Relaxed structures from a DFT study of these cases:
- Mo(CO)6 adsorbed on Si0.5Ge0.5(100)-(2×1), with one H on each dimer atom
- the reaction Mo(CO)6 → Mo(CO)5* + CO on Si0.5Ge0.5(100)-(2×1), with one H on each dimer atom

They can include metastable forms and reference structures, such as a clean host or a free molecule. Learned potentials proposed many of the starting structures, and made any amorphous part.

A slab (C6Ge28H24MoO6Si28), relaxed in r2SCAN+rVV10 with the first 32 atoms held:
93
Lattice="11.0667 0 0 0 11.0667 0 0 0 32.5" pbc="T T F"
H 3.598 0.842 6.015
H 9.121 0.841 6.006
H 4.704 1.916 6.021
H 10.257 1.954 6.036
H 0.807 3.582 6.037
H 6.372 3.599 6.017
H 1.93 4.685 6.029
H 7.483 4.721 6.046
H 9.133 6.326 6.044
H 3.584 6.371 6
H 4.724 7.488 6.036
H 10.237 7.505 6.044
H 0.831 9.102 6.049
H 6.342 9.119 6.042
H 1.928 10.234 6.017
H 7.467 10.225 6.018
Ge 2.767 0 6.959
Ge 8.3 0 6.959
Si 0 2.767 6.959
Ge 5.533 2.767 6.959
Ge 2.767 5.533 6.959
Si 8.3 5.533 6.959
Si 0 8.3 6.959
Si 5.533 8.3 6.959
Si 1.383 1.383 8.343
Ge 6.917 1.383 8.343
Si 4.15 4.15 8.343
Ge 9.683 4.15 8.343
Si 1.383 6.917 8.343
Si 6.917 6.917 8.343
Ge 4.15 9.683 8.343
Ge 9.683 9.683 8.343
Si 2.724 2.807 9.675
Si 0.051 5.512 9.703
Ge 5.534 5.534 9.72
Ge 2.754 8.278 9.741
Si 8.259 8.302 9.689
Si 5.549 11.047 9.715
Ge 11.064 0.046 9.76
Ge 8.333 2.74 9.786
Ge 4.117 1.384 10.986
Ge 9.666 6.898 10.987
Si 1.367 4.127 11.137
Si 6.935 4.163 11.058
Si 1.396 9.702 11.055
Si 9.716 1.399 11.229
Ge 4.162 6.919 11.221
Ge 6.907 9.666 11.169
Ge 5.536 2.776 12.362
Si 8.281 5.541 12.358
Ge 11.055 8.324 12.361
Si 2.767 11.057 12.357
Si 0.037 2.764 12.584
Ge 2.729 5.492 12.616
Si 5.537 8.305 12.639
Ge 8.342 11.059 12.634
Si 1.455 1.285 13.827
Si 6.989 6.839 13.841
Si 4.082 9.774 13.836
Ge 6.831 1.438 13.928
Ge 4.23 4.08 13.945
Ge 9.63 4.233 13.856
Ge 1.291 6.988 13.927
Si 9.782 9.609 13.908
Si 5.001 0.452 15.107
Ge 3.269 2.172 15.128
Si 6.069 5.077 15.111
Si 10.517 6.06 15.117
Ge 8.794 7.789 15.117
Ge 2.267 8.877 15.123
Si 0.511 10.585 15.072
Ge 7.771 3.324 15.16
H 5.346 0.046 16.501
H 5.746 5.485 16.509
H 10.852 5.67 16.518
H 0.17 10.969 16.473
H 2.853 2.514 16.567
H 8.149 2.986 16.61
H 8.377 8.152 16.55
H 2.661 8.558 16.572
O 2.917 5.697 16.883
O 10.906 2.63 17.023
C 2.399 5.181 17.762
C 0.395 3.185 17.854
C 2.885 2.772 19.33
Mo 1.427 4.222 19.292
C 11.046 5.682 19.304
O 10.246 6.496 19.323
O 3.698 1.972 19.368
C 2.494 5.297 20.683
C 0.414 3.222 20.777
O 3.091 5.898 21.447
O 10.912 2.661 21.592

A slab (C6Ge28H24MoO6Si28), relaxed in r2SCAN+rVV10 with the first 32 atoms held:
93
Lattice="11.0667 0 0 0 11.0667 0 0 0 32.5" pbc="T T F"
H 3.598 0.842 6.015
H 9.121 0.841 6.006
H 4.704 1.916 6.021
H 10.257 1.954 6.036
H 0.807 3.582 6.037
H 6.372 3.599 6.017
H 1.93 4.685 6.029
H 7.483 4.721 6.046
H 9.133 6.326 6.044
H 3.584 6.371 6
H 4.724 7.488 6.036
H 10.237 7.505 6.044
H 0.831 9.102 6.049
H 6.342 9.119 6.042
H 1.928 10.234 6.017
H 7.467 10.225 6.018
Ge 2.767 0 6.959
Ge 8.3 0 6.959
Si 0 2.767 6.959
Ge 5.533 2.767 6.959
Ge 2.767 5.533 6.959
Si 8.3 5.533 6.959
Si 0 8.3 6.959
Si 5.533 8.3 6.959
Si 1.383 1.383 8.343
Ge 6.917 1.383 8.343
Si 4.15 4.15 8.343
Ge 9.683 4.15 8.343
Si 1.383 6.917 8.343
Si 6.917 6.917 8.343
Ge 4.15 9.683 8.343
Ge 9.683 9.683 8.343
Si 2.725 2.806 9.674
Si 0.051 5.512 9.702
Ge 5.534 5.535 9.721
Ge 2.755 8.279 9.742
Si 8.257 8.302 9.689
Si 5.549 11.045 9.715
Ge 11.065 0.045 9.76
Ge 8.333 2.74 9.786
Ge 4.117 1.382 10.985
Ge 9.664 6.898 10.985
Si 1.369 4.128 11.134
Si 6.935 4.164 11.058
Si 1.397 9.703 11.056
Si 9.714 1.396 11.229
Ge 4.167 6.924 11.222
Ge 6.902 9.661 11.171
Ge 5.536 2.776 12.358
Si 8.282 5.542 12.358
Ge 11.051 8.325 12.358
Si 2.768 11.057 12.36
Si 0.037 2.764 12.577
Ge 2.734 5.495 12.61
Ge 8.337 11.053 12.632
Si 5.539 8.304 12.655
Si 1.455 1.29 13.821
Ge 9.636 4.234 13.848
Si 4.078 9.779 13.85
Ge 6.829 1.436 13.923
Ge 4.229 4.078 13.941
Si 6.995 6.831 13.853
Ge 1.287 6.986 13.918
Si 9.778 9.606 13.909
Si 4.986 0.478 15.105
Ge 3.25 2.192 15.142
Si 6.076 5.058 15.112
Si 10.535 6.044 15.13
Ge 8.812 7.773 15.121
Ge 2.245 8.884 15.118
Si 0.497 10.599 15.07
Ge 7.785 3.311 15.154
O 5.524 8.243 16.348
H 5.346 0.096 16.503
H 5.737 5.436 16.515
H 10.878 5.649 16.528
H 0.152 11.006 16.465
H 2.829 2.539 16.578
H 8.19 2.966 16.597
H 8.413 8.142 16.559
H 2.61 8.534 16.572
C 5.347 8.466 17.456
O 2.853 11.054 18.546
C 3.627 10.281 18.872
O 7.315 0.039 19.25
C 6.496 10.316 19.327
Mo 5.028 8.879 19.423
O 2.752 6.633 19.456
C 3.561 7.438 19.459
C 6.437 7.467 19.92
O 7.223 6.68 20.174
C 4.705 9.295 21.417
O 4.53 9.525 22.521

A slab (C6Ge28H24MoO6Si28), relaxed in r2SCAN+rVV10 with the first 32 atoms held:
93
Lattice="11.0667 0 0 0 11.0667 0 0 0 32.5" pbc="T T F"
H 3.598 0.842 6.015
H 9.121 0.841 6.006
H 4.704 1.916 6.021
H 10.257 1.954 6.036
H 0.807 3.582 6.037
H 6.372 3.599 6.017
H 1.93 4.685 6.029
H 7.483 4.721 6.046
H 9.133 6.326 6.044
H 3.584 6.371 6
H 4.724 7.488 6.036
H 10.237 7.505 6.044
H 0.831 9.102 6.049
H 6.342 9.119 6.042
H 1.928 10.234 6.017
H 7.467 10.225 6.018
Ge 2.767 0 6.959
Ge 8.3 0 6.959
Si 0 2.767 6.959
Ge 5.533 2.767 6.959
Ge 2.767 5.533 6.959
Si 8.3 5.533 6.959
Si 0 8.3 6.959
Si 5.533 8.3 6.959
Si 1.383 1.383 8.343
Ge 6.917 1.383 8.343
Si 4.15 4.15 8.343
Ge 9.683 4.15 8.343
Si 1.383 6.917 8.343
Si 6.917 6.917 8.343
Ge 4.15 9.683 8.343
Ge 9.683 9.683 8.343
Si 2.725 2.806 9.674
Si 0.05 5.513 9.702
Ge 5.533 5.535 9.721
Ge 2.754 8.278 9.742
Si 8.257 8.303 9.688
Si 5.549 11.046 9.714
Ge 11.065 0.045 9.761
Ge 8.332 2.741 9.787
Ge 4.118 1.383 10.984
Ge 9.664 6.9 10.985
Si 1.368 4.129 11.134
Si 6.933 4.165 11.06
Si 1.398 9.702 11.056
Si 9.715 1.398 11.228
Ge 4.163 6.92 11.223
Ge 6.904 9.665 11.17
Ge 5.534 2.775 12.361
Si 8.279 5.546 12.358
Ge 11.053 8.324 12.359
Si 2.771 11.056 12.358
Si 0.037 2.765 12.578
Ge 2.729 5.493 12.615
Si 5.537 8.306 12.645
Ge 8.339 11.058 12.633
Si 1.458 1.289 13.819
Ge 9.633 4.238 13.847
Si 6.992 6.843 13.848
Si 4.085 9.778 13.844
Ge 6.827 1.437 13.927
Ge 4.222 4.074 13.944
Ge 1.283 6.983 13.925
Si 9.78 9.608 13.906
Si 4.993 0.466 15.112
Ge 3.256 2.178 15.143
Si 6.074 5.065 15.094
Si 10.52 6.051 15.131
Ge 8.804 7.784 15.12
Ge 2.255 8.882 15.108
Si 0.503 10.596 15.067
Ge 7.783 3.316 15.155
H 5.343 0.086 16.51
H 5.733 5.465 16.489
H 10.837 5.657 16.533
H 0.165 11.001 16.463
H 2.833 2.502 16.583
H 8.182 2.982 16.601
H 8.41 8.152 16.556
H 2.643 8.541 16.556
O 2.59 5.359 16.839
O 5.668 8.436 17.081
C 3.101 5.859 17.732
C 5.104 7.86 17.89
O 6.312 4.514 19.266
C 5.508 5.325 19.271
Mo 4.059 6.783 19.291
C 2.601 8.232 19.343
O 1.788 9.032 19.38
C 2.977 5.675 20.644
C 5.065 7.74 20.81
O 2.372 5.055 21.386
O 5.63 8.274 21.645

A slab (C6Ge28H24MoO6Si28), relaxed in r2SCAN+rVV10 with the first 32 atoms held:
93
Lattice="11.0667 0 0 0 11.0667 0 0 0 32.5" pbc="T T F"
H 3.598 0.842 6.015
H 9.121 0.841 6.006
H 4.704 1.916 6.021
H 10.257 1.954 6.036
H 0.807 3.582 6.037
H 6.372 3.599 6.017
H 1.93 4.685 6.029
H 7.483 4.721 6.046
H 9.133 6.326 6.044
H 3.584 6.371 6
H 4.724 7.488 6.036
H 10.237 7.505 6.044
H 0.831 9.102 6.049
H 6.342 9.119 6.042
H 1.928 10.234 6.017
H 7.467 10.225 6.018
Ge 2.767 0 6.959
Ge 8.3 0 6.959
Si 0 2.767 6.959
Ge 5.533 2.767 6.959
Ge 2.767 5.533 6.959
Si 8.3 5.533 6.959
Si 0 8.3 6.959
Si 5.533 8.3 6.959
Si 1.383 1.383 8.343
Ge 6.917 1.383 8.343
Si 4.15 4.15 8.343
Ge 9.683 4.15 8.343
Si 1.383 6.917 8.343
Si 6.917 6.917 8.343
Ge 4.15 9.683 8.343
Ge 9.683 9.683 8.343
Si 2.725 2.806 9.675
Si 0.049 5.513 9.703
Ge 5.533 5.535 9.721
Ge 2.754 8.278 9.742
Si 8.257 8.303 9.689
Si 5.549 11.045 9.715
Ge 11.064 0.045 9.759
Ge 8.332 2.741 9.786
Ge 4.118 1.382 10.985
Ge 9.663 6.9 10.987
Si 1.369 4.129 11.134
Si 6.934 4.165 11.058
Si 1.396 9.702 11.055
Si 9.714 1.397 11.228
Ge 4.165 6.922 11.222
Ge 6.902 9.662 11.172
Ge 5.537 2.775 12.36
Si 8.278 5.544 12.359
Ge 11.052 8.326 12.36
Si 2.768 11.055 12.357
Si 0.037 2.765 12.575
Ge 2.732 5.495 12.613
Ge 8.338 11.055 12.631
Si 5.535 8.304 12.651
Si 1.455 1.29 13.816
Ge 9.635 4.235 13.846
Si 4.075 9.774 13.846
Ge 6.832 1.437 13.927
Ge 4.228 4.077 13.941
Si 6.987 6.832 13.853
Ge 1.287 6.989 13.923
Si 9.779 9.611 13.909
Si 4.986 0.472 15.095
Ge 3.251 2.186 15.139
Si 6.073 5.058 15.113
Si 10.532 6.044 15.129
Ge 8.81 7.774 15.107
Ge 2.248 8.885 15.125
Si 0.501 10.6 15.067
Ge 7.785 3.316 15.154
H 5.343 0.077 16.488
H 5.736 5.428 16.518
H 10.866 5.653 16.53
H 8.403 8.144 16.542
H 0.169 11.011 16.463
H 2.831 2.522 16.578
H 8.191 2.986 16.599
O 5.369 8.145 16.617
H 2.609 8.552 16.58
O 8.421 0.119 17.415
C 5.793 8.578 17.587
C 7.773 10.55 18.108
O 4.326 0.585 19.287
C 8.017 7.912 19.335
Mo 6.575 9.378 19.297
C 5.128 10.84 19.285
O 8.814 7.095 19.367
C 5.342 8.175 20.417
O 4.65 7.497 21.02
C 7.382 10.207 21.001
O 7.83 10.667 21.944

A slab (C6Ge28H24MoO6Si28), relaxed in r2SCAN+rVV10 with the first 32 atoms held:
93
Lattice="11.0667 0 0 0 11.0667 0 0 0 32.5" pbc="T T F"
H 3.598 0.842 6.015
H 9.121 0.841 6.006
H 4.704 1.916 6.021
H 10.257 1.954 6.036
H 0.807 3.582 6.037
H 6.372 3.599 6.017
H 1.93 4.685 6.029
H 7.483 4.721 6.046
H 9.133 6.326 6.044
H 3.584 6.371 6
H 4.724 7.488 6.036
H 10.237 7.505 6.044
H 0.831 9.102 6.049
H 6.342 9.119 6.042
H 1.928 10.234 6.017
H 7.467 10.225 6.018
Ge 2.767 0 6.959
Ge 8.3 0 6.959
Si 0 2.767 6.959
Ge 5.533 2.767 6.959
Ge 2.767 5.533 6.959
Si 8.3 5.533 6.959
Si 0 8.3 6.959
Si 5.533 8.3 6.959
Si 1.383 1.383 8.343
Ge 6.917 1.383 8.343
Si 4.15 4.15 8.343
Ge 9.683 4.15 8.343
Si 1.383 6.917 8.343
Si 6.917 6.917 8.343
Ge 4.15 9.683 8.343
Ge 9.683 9.683 8.343
Si 2.725 2.806 9.675
Si 0.049 5.513 9.703
Ge 5.534 5.534 9.72
Ge 2.754 8.278 9.741
Si 8.257 8.303 9.689
Si 5.55 11.046 9.715
Ge 11.064 0.045 9.76
Ge 8.332 2.74 9.786
Ge 4.118 1.382 10.985
Ge 9.663 6.9 10.987
Si 1.367 4.127 11.134
Si 6.934 4.164 11.058
Si 1.396 9.702 11.055
Si 9.714 1.397 11.229
Ge 4.165 6.921 11.221
Ge 6.906 9.666 11.172
Ge 5.537 2.775 12.361
Si 8.277 5.544 12.358
Ge 11.052 8.327 12.361
Si 2.769 11.054 12.356
Si 0.036 2.763 12.577
Ge 2.73 5.493 12.61
Si 5.538 8.306 12.645
Ge 8.34 11.058 12.638
Si 1.457 1.287 13.817
Ge 9.632 4.235 13.847
Si 6.986 6.836 13.849
Si 4.08 9.772 13.842
Ge 6.832 1.441 13.931
Ge 4.226 4.078 13.94
Ge 1.288 6.987 13.92
Si 9.783 9.611 13.914
Si 4.985 0.469 15.093
Ge 3.252 2.186 15.139
Si 6.065 5.07 15.112
Si 10.532 6.043 15.128
Ge 8.81 7.772 15.106
Ge 2.26 8.876 15.122
Si 0.515 10.592 15.07
Ge 7.777 3.327 15.156
H 5.334 0.067 16.486
H 5.724 5.451 16.512
H 10.866 5.653 16.529
H 8.396 8.134 16.54
H 0.196 11.001 16.468
H 2.832 2.522 16.578
H 8.181 3.007 16.604
H 2.628 8.538 16.574
O 8.462 0.164 16.876
O 5.371 8.153 17.051
C 7.938 10.722 17.755
C 5.926 8.723 17.871
C 5.522 0.182 19.277
O 4.727 1 19.276
C 8.415 8.325 19.337
Mo 6.963 9.781 19.291
O 9.224 7.521 19.372
C 8.044 10.868 20.662
C 5.951 8.81 20.798
O 8.655 0.407 21.411
O 5.384 8.269 21.627

A slab (C6Ge28H24MoO6Si28), relaxed in r2SCAN+rVV10 with the first 32 atoms held:
93
Lattice="11.0667 0 0 0 11.0667 0 0 0 32.5" pbc="T T F"
H 3.598 0.842 6.015
H 9.121 0.841 6.006
H 4.704 1.916 6.021
H 10.257 1.954 6.036
H 0.807 3.582 6.037
H 6.372 3.599 6.017
H 1.93 4.685 6.029
H 7.483 4.721 6.046
H 9.133 6.326 6.044
H 3.584 6.371 6
H 4.724 7.488 6.036
H 10.237 7.505 6.044
H 0.831 9.102 6.049
H 6.342 9.119 6.042
H 1.928 10.234 6.017
H 7.467 10.225 6.018
Ge 2.767 0 6.959
Ge 8.3 0 6.959
Si 0 2.767 6.959
Ge 5.533 2.767 6.959
Ge 2.767 5.533 6.959
Si 8.3 5.533 6.959
Si 0 8.3 6.959
Si 5.533 8.3 6.959
Si 1.383 1.383 8.343
Ge 6.917 1.383 8.343
Si 4.15 4.15 8.343
Ge 9.683 4.15 8.343
Si 1.383 6.917 8.343
Si 6.917 6.917 8.343
Ge 4.15 9.683 8.343
Ge 9.683 9.683 8.343
Si 2.724 2.806 9.675
Si 0.049 5.513 9.703
Ge 5.534 5.534 9.72
Ge 2.754 8.278 9.741
Si 8.258 8.303 9.689
Si 5.55 11.046 9.715
Ge 11.064 0.045 9.76
Ge 8.333 2.74 9.787
Ge 4.118 1.382 10.984
Ge 9.664 6.9 10.987
Si 1.366 4.127 11.134
Si 6.934 4.164 11.058
Si 1.395 9.701 11.055
Si 9.714 1.397 11.23
Ge 4.164 6.92 11.221
Ge 6.908 9.668 11.171
Ge 5.536 2.776 12.361
Si 8.278 5.543 12.358
Ge 11.052 8.326 12.362
Si 2.77 11.054 12.356
Si 0.035 2.762 12.58
Ge 2.729 5.492 12.61
Si 5.54 8.307 12.641
Ge 8.342 11.059 12.642
Si 1.459 1.286 13.82
Ge 9.631 4.236 13.85
Si 6.986 6.838 13.846
Si 4.082 9.771 13.838
Ge 6.83 1.444 13.931
Ge 4.225 4.078 13.94
Ge 1.288 6.985 13.921
Si 9.786 9.61 13.917
Si 4.987 0.467 15.095
Ge 3.254 2.185 15.141
Si 6.06 5.077 15.111
Si 10.531 6.044 15.13
Ge 8.808 7.773 15.108
Ge 2.268 8.871 15.122
Si 0.521 10.587 15.072
Ge 7.771 3.332 15.158
H 5.335 0.057 16.486
H 5.717 5.469 16.508
H 10.866 5.653 16.531
H 8.389 8.133 16.542
H 0.204 10.993 16.472
H 2.834 2.521 16.58
H 8.173 3.013 16.607
H 2.646 8.532 16.571
O 8.463 0.158 16.683
O 5.374 8.153 17.388
C 8.001 10.785 17.633
C 6.003 8.796 18.091
C 5.708 0.375 19.277
O 4.911 1.192 19.258
Mo 7.156 9.982 19.312
O 9.441 7.747 19.389
C 8.621 8.54 19.359
C 8.33 0.131 20.481
C 6.287 9.155 20.986
O 8.987 0.815 21.115
O 5.804 8.696 21.912

A slab (C5Ge28H24MoO5Si28), relaxed in r2SCAN+rVV10 with the first 32 atoms held:
91
Lattice="11.0667 0 0 0 11.0667 0 0 0 32.5" pbc="T T F"
H 3.598 0.842 6.015
H 9.121 0.841 6.006
H 4.704 1.916 6.021
H 10.257 1.954 6.036
H 0.807 3.582 6.037
H 6.372 3.599 6.017
H 1.93 4.685 6.029
H 7.483 4.721 6.046
H 9.133 6.326 6.044
H 3.584 6.371 6
H 4.724 7.488 6.036
H 10.237 7.505 6.044
H 0.831 9.102 6.049
H 6.342 9.119 6.042
H 1.928 10.234 6.017
H 7.467 10.225 6.018
Ge 2.767 0 6.959
Ge 8.3 0 6.959
Si 0 2.767 6.959
Ge 5.533 2.767 6.959
Ge 2.767 5.533 6.959
Si 8.3 5.533 6.959
Si 0 8.3 6.959
Si 5.533 8.3 6.959
Si 1.383 1.383 8.343
Ge 6.917 1.383 8.343
Si 4.15 4.15 8.343
Ge 9.683 4.15 8.343
Si 1.383 6.917 8.343
Si 6.917 6.917 8.343
Ge 4.15 9.683 8.343
Ge 9.683 9.683 8.343
Si 2.726 2.809 9.674
Si 0.05 5.515 9.702
Ge 5.534 5.531 9.724
Ge 2.755 8.273 9.738
Si 8.258 8.304 9.689
Si 5.553 11.046 9.713
Ge 11.062 0.045 9.761
Ge 8.328 2.742 9.789
Ge 4.124 1.387 10.98
Ge 9.665 6.902 10.986
Si 1.392 9.692 11.047
Si 1.371 4.133 11.132
Si 6.929 4.161 11.071
Si 9.709 1.398 11.23
Ge 4.164 6.919 11.223
Ge 6.906 9.667 11.172
Si 2.78 11.042 12.328
Ge 5.526 2.772 12.384
Si 8.283 5.545 12.355
Ge 11.052 8.324 12.367
Si 0.037 2.77 12.565
Ge 2.723 5.503 12.623
Si 5.541 8.302 12.644
Ge 8.333 11.06 12.645
Si 1.469 1.278 13.767
Ge 9.637 4.238 13.843
Si 6.998 6.839 13.847
Si 4.073 9.769 13.831
Ge 1.285 6.996 13.943
Si 9.783 9.613 13.915
Ge 6.823 1.439 13.957
Ge 4.228 4.101 13.963
Si 4.986 0.432 15.125
Ge 3.251 2.181 15.136
Si 6.088 5.077 15.127
Si 10.524 6.047 15.139
Ge 8.805 7.785 15.127
Ge 2.26 8.891 15.132
Si 0.517 10.613 15.054
Ge 7.799 3.323 15.166
H 2.061 2.469 16.285
H 0.179 11.06 16.439
H 5.311 0.013 16.518
H 5.757 5.493 16.52
H 10.854 5.641 16.536
H 8.251 2.993 16.591
H 8.374 8.152 16.554
H 2.663 8.584 16.576
O 2.864 5.874 17.111
C 2.827 4.775 17.43
O 5.952 2.649 18.033
C 4.812 2.715 17.959
Mo 2.77 2.803 17.952
C 0.725 2.868 18.124
O 10.657 2.901 18.246
C 2.737 0.793 18.349
O 2.733 10.738 18.57
C 2.851 3.257 19.9
O 2.864 3.524 21.014

A slab (C6Ge28H24MoO6Si28), relaxed in r2SCAN+rVV10 with the first 32 atoms held:
93
Lattice="11.0667 0 0 0 11.0667 0 0 0 32.5" pbc="T T F"
H 3.598 0.842 6.015
H 9.121 0.841 6.005
H 4.704 1.916 6.021
H 10.257 1.954 6.036
H 0.807 3.582 6.037
H 6.372 3.599 6.016
H 1.93 4.685 6.029
H 7.483 4.721 6.046
H 9.133 6.326 6.044
H 3.584 6.371 6
H 4.724 7.489 6.036
H 10.237 7.505 6.044
H 0.831 9.102 6.049
H 6.342 9.119 6.042
H 1.928 10.234 6.016
H 7.467 10.225 6.018
Ge 2.767 0 6.959
Ge 8.3 0 6.959
Si 0 2.767 6.959
Ge 5.533 2.767 6.959
Ge 2.767 5.533 6.959
Si 8.3 5.533 6.959
Si 0 8.3 6.959
Si 5.533 8.3 6.959
Si 1.383 1.383 8.343
Ge 6.917 1.383 8.343
Si 4.15 4.15 8.343
Ge 9.683 4.15 8.343
Si 1.383 6.917 8.343
Si 6.917 6.917 8.343
Ge 4.15 9.683 8.343
Ge 9.683 9.683 8.343
Si 2.725 2.807 9.674
Si 0.051 5.513 9.702
Ge 5.534 5.534 9.721
Ge 2.754 8.279 9.742
Si 8.258 8.302 9.688
Si 5.549 11.046 9.715
Ge 11.064 0.046 9.76
Ge 8.333 2.74 9.786
Ge 4.117 1.383 10.984
Ge 9.665 6.899 10.985
Si 1.369 4.13 11.135
Si 6.935 4.164 11.059
Si 1.395 9.702 11.055
Si 9.714 1.397 11.229
Ge 4.166 6.923 11.222
Ge 6.901 9.66 11.17
Ge 5.536 2.775 12.36
Si 8.283 5.542 12.358
Ge 11.052 8.324 12.361
Si 2.766 11.059 12.357
Si 0.037 2.765 12.576
Ge 2.733 5.496 12.614
Ge 8.336 11.052 12.63
Si 5.537 8.303 12.652
Si 1.454 1.291 13.819
Ge 9.637 4.234 13.848
Si 4.074 9.779 13.843
Ge 6.829 1.433 13.925
Ge 4.229 4.077 13.944
Si 6.993 6.829 13.851
Ge 1.288 6.989 13.926
Si 9.777 9.607 13.908
Si 4.985 0.473 15.103
Ge 3.25 2.188 15.143
Si 6.08 5.053 15.112
Si 10.532 6.044 15.133
Ge 8.809 7.774 15.119
Ge 2.246 8.89 15.124
Si 0.495 10.602 15.068
Ge 7.788 3.307 15.153
O 5.446 8.203 16.265
H 5.339 0.081 16.5
H 5.746 5.428 16.518
H 10.871 5.649 16.532
H 0.15 11.012 16.462
H 2.83 2.529 16.58
H 8.195 2.965 16.596
H 8.403 8.147 16.556
H 2.614 8.559 16.581
C 5.549 8.414 17.385
O 7.891 11.041 18.614
C 7.124 10.247 18.904
O 3.405 10.972 19.07
C 4.235 10.199 19.198
Mo 5.737 8.802 19.369
O 8.074 6.624 19.488
C 7.24 7.402 19.463
C 4.349 7.335 19.755
O 3.58 6.512 19.937
C 5.942 9.201 21.385
O 6.063 9.419 22.498
